Relaxed structures: P-3m1 CaMg2N2(10-11) on Ibam Ba2ZnBi2(010)

4 cells of CaMg2N2(10-11) on 2 of Ba2ZnBi2(010), with [1-210] along [100]; the film is strained by +4.8% and +3.7% in the plane and −2.6% along its normal. The learned potential PET-MAD placed the film on the substrate, for up to three pairs of terminations. DFT then relaxed up to 6 Å on each side of the interface, with the rest of the substrate held and the rest of the film rigid, and the same atoms of each slab alone.

The interface (32 Ba, 32 Bi, 28 Ca, 56 Mg, 56 N and 16 Zn atoms), relaxed in r2SCAN+rVV10:
220
Lattice="0 7.3039 0 -14.188 0 0 0 0 60.48" pbc="T T F"
Ba -14.184 1.566 7.694
Ba -7.09 1.566 7.694
Ba -10.643 5.75 7.691
Ba -3.549 5.75 7.691
Bi -10.638 2.147 7.947
Bi -3.544 2.147 7.947
Bi -7.095 5.175 7.948
Bi -0.001 5.175 7.948
Zn -12.414 3.661 9.604
Zn -8.868 3.657 9.602
Zn -5.32 3.661 9.604
Zn -1.774 3.657 9.602
Bi -14.185 2.123 11.2
Bi -7.091 2.123 11.2
Bi -10.64 5.183 11.2
Bi -3.546 5.183 11.2
Ba -10.641 1.513 11.555
Ba -3.547 1.513 11.555
Ba -7.094 5.791 11.555
Ba 0 5.791 11.555
Ba -7.094 2.139 14.853
Ba 0 2.139 14.853
Ba -10.641 5.165 14.853
Ba -3.547 5.165 14.853
Bi -10.641 1.528 15.178
Bi -3.547 1.528 15.178
Bi -7.094 5.776 15.178
Bi 0 5.776 15.178
Zn -12.415 0 16.801
Zn -8.867 0 16.801
Zn -5.321 0 16.801
Zn -1.774 0 16.801
Bi -7.094 1.528 18.424
Bi 0 1.528 18.424
Bi -10.641 5.776 18.424
Bi -3.547 5.776 18.424
Ba -10.641 2.139 18.748
Ba -3.547 2.139 18.748
Ba -7.094 5.165 18.748
Ba 0 5.165 18.748
Ba -7.094 1.513 22.046
Ba 0 1.513 22.046
Ba -10.641 5.791 22.046
Ba -3.547 5.791 22.046
Bi -10.641 2.124 22.371
Bi -3.547 2.124 22.371
Bi -7.094 5.179 22.371
Bi 0 5.179 22.371
Zn -12.415 3.652 23.994
Zn -8.867 3.652 23.994
Zn -5.321 3.652 23.994
Zn -1.774 3.652 23.994
Bi -7.094 2.124 25.617
Bi 0 2.124 25.617
Bi -10.641 5.179 25.617
Bi -3.547 5.179 25.617
Ba -10.641 1.513 25.942
Ba -3.547 1.513 25.942
Ba -7.094 5.791 25.942
Ba 0 5.791 25.942
Ba -0.033 2.158 29.218
Ba -10.65 5.179 29.225
Ba -7.097 2.1 29.251
Ba -3.562 5.158 29.253
Bi -7.108 5.76 29.541
Bi -0.021 5.827 29.517
Bi -10.622 1.553 29.568
Bi -3.586 1.562 29.577
Zn -12.422 0.044 31.128
Zn -1.881 0.034 31.161
Zn -8.88 7.263 31.206
Zn -5.339 7.281 31.197
Bi -0.006 1.617 32.75
Bi -10.681 5.796 32.821
Bi -3.566 5.787 32.876
Bi -7.1 1.312 32.973
Ba -7.15 4.891 33.022
Ba -0.059 5.356 33.007
Ba -10.769 2.17 33.096
Ba -3.652 2.074 33.274
Mg -1.281 0.83 35.365
Mg -9.089 6.456 35.446
Mg -8.716 2.683 35.706
Mg -1.897 4.521 35.67
N -7.974 4.629 35.916
N -0.746 6.245 35.961
N -0.955 2.729 36.078
Ca -5.958 6.676 36.11
Ca -12.617 0.81 36.205
N -8.056 0.823 36.22
Ca -5.679 2.828 36.314
Ca -12.891 4.551 36.286
N -10.879 2.687 36.42
N -4.07 0.951 36.499
N -3.829 4.466 36.541
N -10.977 6.406 36.618
Mg -3.01 6.471 36.984
Mg -2.865 2.582 37.089
Mg -10 4.579 37.066
Mg -9.922 0.873 37.21
Mg -7.422 4.643 38.011
Mg -0.36 6.38 38.02
Mg -0.322 2.687 38.055
Mg -7.413 0.946 38.153
N -13.527 0.883 38.635
N -13.546 4.537 38.642
N -6.482 2.799 38.654
N -6.46 6.426 38.67
Ca -4.46 0.893 38.924
Ca -11.52 2.725 38.919
Ca -4.428 4.586 38.869
Ca -11.569 6.369 38.936
N -2.397 2.694 39.146
N -9.51 4.576 39.113
N -2.412 6.395 39.063
N -9.511 0.954 39.219
Mg -1.454 0.891 39.71
Mg -8.537 2.792 39.715
Mg -1.452 4.542 39.682
Mg -8.557 6.4 39.719
Mg -13.111 0.914 40.729
Mg -6.017 2.74 40.729
Mg -13.111 4.566 40.729
Mg -6.017 6.392 40.729
N -5.054 0.913 41.333
N -12.148 2.739 41.333
N -5.054 4.565 41.333
N -12.148 6.391 41.333
Ca -10.114 0.91 41.545
Ca -3.019 2.736 41.545
Ca -10.114 4.562 41.545
Ca -3.019 6.388 41.545
N -0.986 0.916 41.757
N -8.08 2.742 41.757
N -0.986 4.568 41.757
N -8.08 6.394 41.757
Mg -7.115 0.913 42.362
Mg -0.021 2.739 42.362
Mg -7.115 4.565 42.362
Mg -0.021 6.391 42.362
Mg -4.575 0.914 43.38
Mg -11.669 2.74 43.38
Mg -4.575 4.566 43.38
Mg -11.669 6.392 43.38
N -10.706 0.913 43.984
N -3.612 2.739 43.984
N -10.706 4.565 43.984
N -3.612 6.391 43.984
Ca -1.578 0.91 44.197
Ca -8.672 2.736 44.197
Ca -1.578 4.562 44.197
Ca -8.672 6.388 44.197
N -6.638 0.916 44.409
N -13.732 2.742 44.409
N -6.638 4.568 44.409
N -13.732 6.394 44.409
Mg -12.767 0.913 45.013
Mg -5.673 2.739 45.013
Mg -12.767 4.565 45.013
Mg -5.673 6.391 45.013
Mg -10.228 0.914 46.031
Mg -3.134 2.74 46.031
Mg -10.228 4.566 46.031
Mg -3.134 6.392 46.031
N -2.17 0.913 46.635
N -9.264 2.739 46.635
N -2.17 4.565 46.635
N -9.264 6.391 46.635
Ca -7.23 0.91 46.848
Ca -0.136 2.736 46.848
Ca -7.23 4.562 46.848
Ca -0.136 6.388 46.848
N -12.29 0.916 47.06
N -5.196 2.742 47.06
N -12.29 4.568 47.06
N -5.196 6.394 47.06
Mg -4.231 0.913 47.664
Mg -11.325 2.739 47.664
Mg -4.231 4.565 47.664
Mg -11.325 6.391 47.664
Mg -1.694 0.913 48.674
Mg -8.788 2.739 48.674
Mg -1.694 4.565 48.674
Mg -8.788 6.391 48.674
N -7.849 0.913 49.239
N -0.756 2.739 49.239
N -7.849 4.565 49.239
N -0.756 6.391 49.239
Ca -12.88 0.91 49.482
Ca -5.786 2.736 49.482
Ca -12.88 4.562 49.482
Ca -5.786 6.388 49.482
N -3.796 0.915 49.746
N -10.89 2.741 49.746
N -3.796 4.567 49.746
N -10.89 6.393 49.746
Mg -9.907 0.915 50.329
Mg -2.813 2.74 50.329
Mg -9.907 4.566 50.329
Mg -2.813 6.393 50.329
Mg -7.338 0.907 51.27
Mg -0.244 2.733 51.27
Mg -7.338 4.559 51.27
Mg -0.244 6.385 51.27
N -13.481 0.906 51.864
N -6.387 2.732 51.864
N -13.481 4.558 51.864
N -6.387 6.384 51.864
Ca -4.488 0.921 52.177
Ca -11.582 2.747 52.177
Ca -4.488 4.573 52.177
Ca -11.582 6.399 52.177
N -9.334 0.906 52.337
N -2.24 2.732 52.337
N -9.334 4.558 52.337
N -2.24 6.384 52.337
Mg -1.355 0.907 52.814
Mg -8.448 2.733 52.814
Mg -1.355 4.559 52.814
Mg -8.448 6.384 52.814

The strained slab of P-3m1 CaMg2N2(10-11) alone (28 Ca, 56 Mg and 56 N atoms), relaxed in r2SCAN+rVV10:
140
Lattice="0 7.3039 0 -14.188 0 0 0 0 30.24" pbc="T T F"
Mg -1.812 0.914 6.509
Mg -8.908 2.739 6.509
Mg -1.816 4.565 6.508
Mg -8.909 6.391 6.508
N -8.03 0.912 6.983
N -0.937 2.741 6.983
N -8.032 4.565 6.982
N -0.938 6.39 6.982
Ca -12.828 0.918 7.141
Ca -5.739 2.747 7.141
Ca -12.842 4.569 7.142
Ca -5.744 6.4 7.141
N -3.877 0.915 7.454
N -10.971 2.738 7.454
N -3.878 4.565 7.453
N -10.972 6.393 7.454
Mg -9.999 0.913 8.049
Mg -2.907 2.74 8.048
Mg -10.004 4.566 8.046
Mg -2.909 6.392 8.047
Mg -7.429 0.917 8.979
Mg -0.335 2.741 8.979
Mg -7.431 4.568 8.977
Mg -0.337 6.395 8.978
N -13.538 0.916 9.564
N -6.444 2.743 9.564
N -13.538 4.568 9.564
N -6.444 6.394 9.564
Ca -4.46 0.915 9.839
Ca -11.554 2.741 9.839
Ca -4.462 4.567 9.839
Ca -11.556 6.392 9.839
N -9.499 0.916 10.076
N -2.405 2.741 10.076
N -9.5 4.568 10.075
N -2.406 6.394 10.075
Mg -1.455 0.915 10.639
Mg -8.549 2.742 10.639
Mg -1.455 4.567 10.638
Mg -8.549 6.394 10.639
Mg -13.11 0.917 11.654
Mg -6.016 2.743 11.654
Mg -13.11 4.569 11.654
Mg -6.016 6.395 11.654
N -5.052 0.915 12.258
N -12.146 2.741 12.258
N -5.052 4.567 12.258
N -12.146 6.393 12.258
Ca -10.112 0.913 12.471
Ca -3.018 2.739 12.471
Ca -10.112 4.565 12.471
Ca -3.018 6.391 12.471
N -0.984 0.918 12.683
N -8.079 2.744 12.683
N -0.984 4.571 12.683
N -8.079 6.396 12.683
Mg -7.113 0.916 13.287
Mg -0.019 2.742 13.287
Mg -7.113 4.568 13.287
Mg -0.019 6.394 13.287
Mg -4.574 0.917 14.306
Mg -11.668 2.743 14.306
Mg -4.574 4.569 14.306
Mg -11.668 6.395 14.306
N -10.705 0.915 14.91
N -3.611 2.741 14.91
N -10.705 4.567 14.91
N -3.611 6.393 14.91
Ca -1.577 0.913 15.122
Ca -8.671 2.739 15.122
Ca -1.577 4.565 15.122
Ca -8.671 6.391 15.122
N -6.637 0.918 15.335
N -13.731 2.744 15.335
N -6.637 4.571 15.335
N -13.731 6.396 15.335
Mg -12.765 0.916 15.938
Mg -5.672 2.742 15.938
Mg -12.765 4.568 15.938
Mg -5.672 6.394 15.938
Mg -10.226 0.917 16.957
Mg -3.132 2.743 16.957
Mg -10.226 4.569 16.957
Mg -3.132 6.395 16.957
N -2.169 0.915 17.561
N -9.263 2.741 17.561
N -2.169 4.567 17.561
N -9.263 6.393 17.561
Ca -7.229 0.913 17.774
Ca -0.135 2.739 17.774
Ca -7.229 4.565 17.774
Ca -0.135 6.391 17.774
N -12.289 0.918 17.986
N -5.195 2.744 17.986
N -12.289 4.571 17.986
N -5.195 6.396 17.986
Mg -4.23 0.916 18.59
Mg -11.324 2.742 18.59
Mg -4.23 4.568 18.59
Mg -11.324 6.394 18.59
Mg -1.693 0.916 19.6
Mg -8.787 2.742 19.6
Mg -1.693 4.568 19.6
Mg -8.787 6.394 19.6
N -7.848 0.916 20.164
N -0.754 2.741 20.164
N -7.848 4.567 20.164
N -0.754 6.394 20.164
Ca -12.879 0.913 20.408
Ca -5.785 2.739 20.408
Ca -12.879 4.565 20.408
Ca -5.785 6.391 20.408
N -3.795 0.918 20.671
N -10.889 2.744 20.671
N -3.795 4.57 20.671
N -10.889 6.396 20.671
Mg -9.905 0.917 21.255
Mg -2.811 2.743 21.255
Mg -9.905 4.569 21.255
Mg -2.811 6.395 21.255
Mg -7.337 0.91 22.196
Mg -0.243 2.736 22.196
Mg -7.337 4.562 22.196
Mg -0.243 6.388 22.196
N -13.48 0.909 22.789
N -6.386 2.735 22.789
N -13.48 4.561 22.789
N -6.386 6.387 22.789
Ca -4.487 0.924 23.103
Ca -11.581 2.75 23.103
Ca -4.487 4.576 23.103
Ca -11.581 6.402 23.103
N -9.332 0.909 23.263
N -2.238 2.735 23.263
N -9.332 4.561 23.263
N -2.238 6.387 23.263
Mg -1.353 0.909 23.739
Mg -8.447 2.735 23.739
Mg -1.353 4.561 23.739
Mg -8.447 6.387 23.739
